Relaxed structures from a DFT study of these cases:
- a Si dangling bond (backed by three O) with added F near the interface of nitrided SiO2 on Si(001)
- a Si dangling bond (backed by three O) near the interface of nitrided SiO2 on Si(001)

They can include metastable forms and reference structures, such as a clean host or a free molecule. Learned potentials proposed many of the starting structures, and made any amorphous part.

A periodic cell (FH4N9O79Si169), relaxed in r2SCAN:
262
Lattice="12.1738 0 0 0 12.1738 0 0.1774 0.0424 29.7856" pbc="T T T"
O 0.737 5.758 0.134
O 4.867 9.842 0.178
O 7.211 2.583 0.305
Si 10.691 11.706 0.328
Si 1.604 0.278 0.363
Si 8.761 3.038 0.555
O 1.281 3.398 0.64
Si 4.025 5.371 0.55
Si 10.774 7.888 0.623
Si 6.368 10.355 0.611
Si 5.779 1.905 0.669
Si 8.486 6.983 0.726
Si 3.421 9.269 0.725
Si 0.073 6.33 1.564
Si 9.787 1.246 1.731
Si 1.406 2.197 1.746
Si 10.932 9.878 1.835
Si 4.851 3.656 1.903
Si 8.612 4.954 1.886
Si 3.756 7.279 1.877
Si 7.351 8.634 1.907
Si 6.106 0.028 2.002
Si 2.412 10.926 1.963
Si 11.638 1.831 3.1
Si 10.557 5.432 3.095
Si 1.839 6.746 3.126
Si 8.025 0.609 3.221
Si 6.736 4.316 3.197
Si 5.557 7.909 3.244
Si 3.075 2.961 3.25
Si 9.156 9.28 3.261
Si 0.594 10.299 3.255
Si 4.237 11.632 3.295
Si 0.034 0.022 4.537
Si 7.376 2.469 4.535
Si 11.052 3.64 4.524
Si 2.428 4.875 4.488
Si 9.854 7.32 4.452
Si 6.147 6.098 4.603
Si 1.25 8.498 4.59
Si 4.895 9.752 4.569
Si 3.699 1.237 4.687
Si 8.571 11.024 4.67
Si 9.204 3.074 5.894
Si 0.659 4.271 5.914
Si 4.268 5.481 5.884
Si 8.023 6.715 5.874
Si 11.6 7.911 5.924
Si 3.085 9.128 5.93
Si 6.715 10.374 5.946
Si 1.836 0.616 5.957
Si 5.571 1.854 5.95
Si 10.426 11.607 5.965
Si 6.135 0.019 7.312
Si 9.801 1.263 7.291
Si 1.26 2.465 7.296
Si 4.915 3.684 7.279
Si 8.599 4.902 7.267
Si 0.044 6.094 7.281
Si 3.69 7.296 7.279
Si 7.371 8.528 7.259
Si 11.017 9.747 7.29
Si 2.47 10.951 7.289
Si 7.98 0.624 8.641
Si 3.092 3.066 8.649
Si 6.75 4.308 8.625
Si 5.535 7.909 8.622
Si 9.18 9.145 8.64
Si 4.296 11.576 8.646
Si 11.616 1.865 8.66
Si 10.406 5.51 8.652
Si 1.868 6.702 8.652
Si 0.667 10.333 8.661
Si 3.681 1.228 9.993
Si 7.365 2.464 9.966
Si 11.028 3.7 10.009
Si 2.505 4.898 10.028
Si 6.149 6.118 10.024
Si 9.786 7.33 10.023
Si 1.259 8.51 10.039
Si 4.899 9.731 9.99
Si 8.575 10.965 10.001
Si 0.059 12.183 9.982
Si 5.526 1.851 11.3
Si 9.19 3.091 11.325
Si 6.728 10.342 11.334
Si 10.421 11.567 11.337
Si 1.868 0.602 11.367
Si 0.68 4.284 11.383
Si 4.324 5.539 11.408
Si 7.97 6.718 11.401
Si 11.599 7.929 11.408
Si 3.084 9.123 11.395
Si 9.838 1.258 12.624
Si 6.08 12.182 12.635
Si 1.309 2.442 12.717
Si 4.983 3.674 12.683
Si 8.586 4.87 12.747
Si 7.338 8.551 12.748
Si 12.218 6.091 12.758
Si 3.709 7.356 12.831
Si 10.996 9.776 12.763
Si 2.422 10.938 12.751
Si 7.958 0.661 13.853
Si 11.647 1.815 14.045
Si 3.185 3.054 14.022
Si 4.267 11.558 14.041
Si 6.769 4.25 14.114
Si 10.416 5.416 14.126
Si 1.827 6.732 14.15
Si 9.158 9.183 14.1
Si 5.566 7.977 14.201
Si 0.611 10.355 14.197
Si 8.525 11.133 15.306
Si 3.754 1.227 15.386
Si 7.408 2.36 15.361
Si 2.522 4.84 15.373
Si 9.79 7.289 15.374
Si 12.188 0.051 15.535
Si 11.043 3.568 15.494
Si 6.164 6.045 15.501
Si 1.181 8.523 15.6
Si 4.957 9.883 15.555
Si 5.754 1.284 16.627
Si 1.866 0.917 16.749
Si 9.364 2.414 16.674
Si 0.879 3.868 16.716
Si 4.17 5.819 16.732
Si 7.935 6.971 16.723
Si 6.616 11.226 16.695
Si 10.112 12.179 16.692
Si 3.186 8.891 16.81
Si 11.379 8.069 16.886
H 10.791 9.437 16.949
O 3.708 7.358 17.036
O 7.254 8.488 17.014
O 1.39 2.405 17.289
H 5.583 1.843 17.994
O 0.722 4.887 17.978
O 2.334 12.156 18.019
O 9.018 3.215 18.11
O 4.231 5.164 18.23
N 9.958 11.344 18.242
O 0.417 10.487 18.383
N 7.18 10.802 18.358
Si 7.042 9.097 18.518
N 3.009 9.489 18.453
Si 1.957 10.798 18.828
Si 8.415 6.684 19.02
O 5.569 8.719 19.029
Si 8.47 11.662 19.097
Si 11.197 7.466 19.241
Si 11.198 10.586 19.206
O 8.195 1.091 19.297
O 8.137 8.279 19.414
Si 8.381 2.696 19.511
O 7.144 5.839 19.538
Si 0.842 5.224 19.554
Si 4.073 8.737 19.615
Si 3.81 5.591 19.744
N 9.952 6.207 19.685
O 0.433 6.794 19.734
O 6.906 3.286 19.891
O 3.708 7.194 19.957
N 10.973 9.023 20.046
O 2.343 4.977 20.092
O 11.884 4.347 20.311
O 1.962 11.023 20.428
O 11.33 11.711 20.392
Si 6.549 4.733 20.544
O 8.756 11.135 20.61
Si 10.364 4.8 20.716
O 4.952 4.928 20.689
N 9.393 3.299 20.798
O 4.056 9.623 20.978
Si 10.077 11.672 21.422
Si 2.915 10.562 21.652
Si 10.736 9.019 21.778
O 7.352 5.003 21.932
O 9.786 0.888 22.094
O 9.396 8.214 22.208
Si 9.304 2.403 22.312
O 10.48 5.334 22.266
O 3.47 11.927 22.314
O 10.484 10.496 22.427
O 12.021 8.458 22.587
O 2.166 9.668 22.76
O 7.84 2.269 23.04
O 5.844 0.523 23.081
O 10.4 2.988 23.327
Si 7.054 5.653 23.381
Si 11.011 4.466 23.539
O 5.466 5.484 23.486
O 7.369 7.247 23.487
Si 4.308 0.319 23.561
O 0.448 4.421 23.58
Si 8.638 8.232 23.633
Si 0.932 9.093 23.616
Si 6.98 1.253 23.987
O 2.914 5.235 23.998
O 3.848 1.771 24.156
O 8.323 9.692 24.248
O 7.847 4.842 24.533
O 0.371 10.298 24.523
O 7.92 0.107 24.58
Si 4.381 5.424 24.65
O 1.377 7.91 24.619
Si 1.588 4.621 24.698
F 9.615 7.546 24.667
O 4.173 11.396 24.745
O 10.434 4.971 24.953
Si 8.716 11.008 25.14
O 10.276 11.429 25.064
O 6.176 1.973 25.237
Si 4.615 2.458 25.443
O 1.887 3.273 25.533
O 4.647 4.081 25.517
O 4.541 6.792 25.499
Si 9.009 4.645 25.656
Si 11.658 10.907 25.713
O 1.115 5.623 25.846
O 5.389 9.39 25.883
Si 0.905 7.189 25.991
Si 4.374 10.642 26.143
O 9.02 3.135 26.253
O 11.53 7.357 26.358
Si 5.301 7.862 26.457
O 0.337 12.043 26.477
O 2.998 9.975 26.703
O 8.355 10.744 26.692
O 6.785 7.355 26.765
N 3.763 2.03 26.9
O 8.759 5.647 26.878
O 11.27 9.845 26.855
Si 2.279 2.92 27.069
O 1.767 7.72 27.235
O 4.855 11.735 27.257
O 9.237 8.196 27.357
Si 10.836 8.395 27.367
O 10.783 1.479 27.462
Si 8.169 6.998 27.505
Si 9.378 2.254 27.576
O 1.139 2.009 27.724
Si 2.906 8.714 27.731
Si 12.228 0.832 27.751
N 8.223 1.027 27.844
H 7.255 1.32 27.781
O 4.351 7.96 27.77
Si 4.203 0.834 28.049
O 2.325 4.231 28.047
Si 8.439 11.528 28.112
O 9.529 3.295 28.829
O 11.399 8.183 28.854
O 9.865 11.308 28.881
O 2.937 0.399 28.966
O 5.336 1.47 29.014
O 7.296 10.831 29.021
O 7.9 6.764 29.071
H 5.109 5.611 29.174
O 2.579 9.173 29.232
N 0.202 0.096 29.337
Si 2.081 4.689 29.602

A periodic cell (FH4N9O79Si169), relaxed in HSE06:
262
Lattice="12.1738 0 0 0 12.1738 0 0.1774 0.0424 29.7856" pbc="T T T"
O 0.727 5.741 0.164
O 4.881 9.829 0.2
O 7.213 2.58 0.339
Si 10.696 11.716 0.339
Si 1.605 0.284 0.375
Si 8.761 3.036 0.577
Si 4.012 5.364 0.577
Si 10.771 7.889 0.647
Si 6.375 10.354 0.629
Si 5.778 1.905 0.685
O 1.278 3.387 0.666
Si 3.43 9.263 0.736
Si 8.494 6.977 0.751
Si 0.069 6.328 1.586
Si 9.789 1.247 1.75
Si 1.405 2.191 1.772
Si 10.932 9.884 1.847
Si 4.852 3.653 1.923
Si 8.613 4.95 1.911
Si 3.753 7.276 1.896
Si 7.353 8.63 1.922
Si 6.103 0.026 2.018
Si 2.415 10.924 1.967
Si 11.637 1.829 3.12
Si 10.558 5.432 3.112
Si 1.836 6.748 3.143
Si 8.025 0.607 3.233
Si 6.735 4.315 3.215
Si 3.076 2.957 3.268
Si 5.557 7.906 3.256
Si 9.158 9.281 3.271
Si 0.597 10.299 3.263
Si 4.234 11.631 3.306
Si 0.035 0.019 4.548
Si 7.377 2.466 4.546
Si 11.055 3.64 4.538
Si 2.429 4.874 4.499
Si 9.854 7.321 4.46
Si 6.147 6.097 4.615
Si 1.249 8.5 4.601
Si 4.895 9.751 4.576
Si 3.7 1.233 4.701
Si 8.57 11.023 4.681
Si 9.205 3.073 5.902
Si 0.662 4.269 5.925
Si 4.268 5.48 5.892
Si 8.025 6.715 5.88
Si 11.599 7.912 5.931
Si 3.086 9.126 5.937
Si 1.836 0.613 5.967
Si 5.573 1.851 5.959
Si 6.715 10.373 5.953
Si 10.428 11.605 5.973
Si 6.137 0.016 7.318
Si 9.804 1.262 7.295
Si 1.262 2.462 7.303
Si 4.915 3.683 7.283
Si 8.6 4.902 7.271
Si 0.046 6.094 7.285
Si 3.691 7.294 7.284
Si 7.372 8.527 7.263
Si 11.018 9.745 7.296
Si 2.472 10.949 7.295
Si 7.983 0.622 8.643
Si 6.751 4.307 8.627
Si 5.536 7.907 8.623
Si 9.18 9.144 8.641
Si 4.298 11.573 8.648
Si 11.618 1.864 8.662
Si 3.094 3.064 8.652
Si 10.407 5.509 8.653
Si 1.87 6.7 8.653
Si 0.669 10.33 8.663
Si 3.683 1.226 9.992
Si 7.367 2.463 9.964
Si 11.03 3.7 10.008
Si 2.507 4.896 10.028
Si 6.149 6.116 10.023
Si 9.786 7.329 10.021
Si 1.261 8.507 10.037
Si 4.901 9.728 9.988
Si 8.577 10.964 9.999
Si 0.062 12.181 9.98
Si 5.529 1.849 11.296
Si 9.192 3.091 11.32
Si 6.73 10.34 11.328
Si 10.424 11.563 11.33
Si 1.871 0.599 11.363
Si 0.682 4.283 11.381
Si 4.326 5.537 11.405
Si 7.972 6.715 11.396
Si 11.6 7.926 11.403
Si 3.086 9.12 11.39
Si 9.841 1.256 12.611
Si 6.082 12.179 12.628
Si 1.313 2.44 12.709
Si 4.987 3.671 12.676
Si 8.588 4.869 12.742
Si 7.34 8.55 12.739
Si 2.424 10.934 12.742
Si 12.217 6.09 12.753
Si 3.711 7.353 12.825
Si 11 9.773 12.753
Si 7.963 0.658 13.839
Si 11.65 1.811 14.03
Si 3.189 3.05 14.012
Si 4.271 11.552 14.03
Si 6.772 4.247 14.105
Si 10.417 5.415 14.121
Si 1.827 6.731 14.141
Si 9.162 9.179 14.086
Si 5.569 7.975 14.189
Si 0.614 10.351 14.186
Si 7.412 2.352 15.345
Si 8.534 11.13 15.287
Si 3.757 1.22 15.372
Si 2.523 4.838 15.358
Si 9.788 7.292 15.367
Si 12.193 0.049 15.516
Si 11.045 3.56 15.477
Si 6.166 6.046 15.487
Si 4.962 9.878 15.541
Si 1.183 8.522 15.591
Si 5.761 1.269 16.602
Si 1.868 0.912 16.734
Si 9.367 2.404 16.656
Si 0.88 3.859 16.698
Si 4.17 5.822 16.712
Si 7.931 6.975 16.716
Si 6.628 11.215 16.671
Si 10.118 12.178 16.671
Si 3.19 8.892 16.801
Si 11.376 8.082 16.873
H 10.796 9.454 16.928
O 3.711 7.359 17.01
O 7.239 8.483 17.008
O 1.392 2.398 17.265
H 5.589 1.825 17.97
O 0.719 4.874 17.959
O 2.332 12.151 18.003
O 9.027 3.206 18.09
O 4.231 5.168 18.207
N 9.97 11.35 18.221
N 7.195 10.803 18.331
N 3.014 9.489 18.443
O 0.426 10.475 18.38
Si 7.042 9.102 18.508
Si 1.963 10.797 18.821
Si 8.417 6.687 19.01
O 5.572 8.749 19.036
Si 8.481 11.668 19.071
Si 11.193 7.469 19.225
Si 11.201 10.583 19.188
O 8.203 1.095 19.274
O 8.133 8.277 19.398
Si 8.388 2.697 19.492
Si 0.841 5.225 19.529
O 7.16 5.833 19.538
Si 4.075 8.74 19.609
Si 3.814 5.591 19.721
N 9.955 6.212 19.671
O 0.43 6.793 19.7
O 6.913 3.285 19.874
O 3.723 7.192 19.934
N 10.967 9.024 20.03
O 2.344 4.987 20.065
O 11.886 4.353 20.291
O 1.977 11.031 20.418
O 11.339 11.709 20.369
Si 6.552 4.728 20.533
O 8.766 11.144 20.582
Si 10.37 4.803 20.702
O 4.955 4.923 20.66
N 9.393 3.308 20.782
O 4.04 9.607 20.982
Si 10.085 11.681 21.393
Si 2.908 10.556 21.652
Si 10.725 9.034 21.762
O 7.334 4.993 21.931
O 9.8 0.9 22.055
O 9.382 8.242 22.197
Si 9.308 2.405 22.293
O 10.493 5.327 22.252
O 3.471 11.91 22.326
O 10.48 10.511 22.404
O 12.006 8.475 22.575
O 2.145 9.671 22.755
O 7.849 2.25 23.027
O 5.839 0.523 23.075
O 10.402 2.986 23.309
Si 7.049 5.651 23.377
Si 11.007 4.462 23.532
O 5.459 5.51 23.48
O 7.39 7.237 23.488
Si 4.31 0.306 23.568
O 0.442 4.423 23.603
Si 8.639 8.245 23.628
Si 0.909 9.106 23.612
Si 6.977 1.249 23.977
O 2.911 5.249 24.004
O 3.841 1.751 24.167
O 8.304 9.692 24.258
O 7.828 4.83 24.531
O 0.357 10.314 24.518
O 7.907 0.102 24.582
Si 4.381 5.429 24.647
F 9.643 7.58 24.645
O 1.33 7.922 24.622
Si 1.59 4.633 24.708
O 4.195 11.385 24.753
O 10.406 4.965 24.936
O 10.258 11.415 25.07
O 6.173 1.974 25.22
Si 8.698 11.006 25.15
Si 4.614 2.456 25.439
O 1.9 3.291 25.546
O 4.651 4.076 25.494
O 4.553 6.786 25.509
Si 8.991 4.642 25.653
Si 11.64 10.899 25.716
O 1.127 5.638 25.855
O 5.385 9.386 25.913
Si 0.888 7.199 26
Si 4.378 10.645 26.16
O 9.018 3.144 26.273
O 11.518 7.328 26.395
Si 5.292 7.857 26.477
O 0.305 12.032 26.495
O 3.003 9.987 26.72
O 8.347 10.761 26.706
O 6.768 7.356 26.817
O 11.262 9.82 26.842
N 3.773 2.045 26.908
O 8.735 5.649 26.866
Si 2.283 2.924 27.078
O 1.746 7.754 27.233
O 4.846 11.749 27.267
O 9.227 8.186 27.364
Si 10.824 8.382 27.382
O 10.788 1.505 27.482
Si 8.162 6.99 27.525
Si 9.379 2.267 27.595
O 1.147 1.995 27.706
Si 2.898 8.724 27.739
Si 12.222 0.836 27.761
H 7.264 1.331 27.797
O 4.327 7.947 27.775
N 8.229 1.037 27.862
Si 4.204 0.85 28.061
O 2.315 4.218 28.075
Si 8.444 11.539 28.128
O 9.522 3.3 28.853
O 11.373 8.192 28.875
O 9.872 11.325 28.891
O 2.941 0.426 28.986
O 5.337 1.481 29.028
O 7.313 10.841 29.049
O 7.928 6.743 29.092
H 5.09 5.609 29.199
O 2.589 9.174 29.244
N 0.203 0.11 29.349
Si 2.07 4.677 29.629
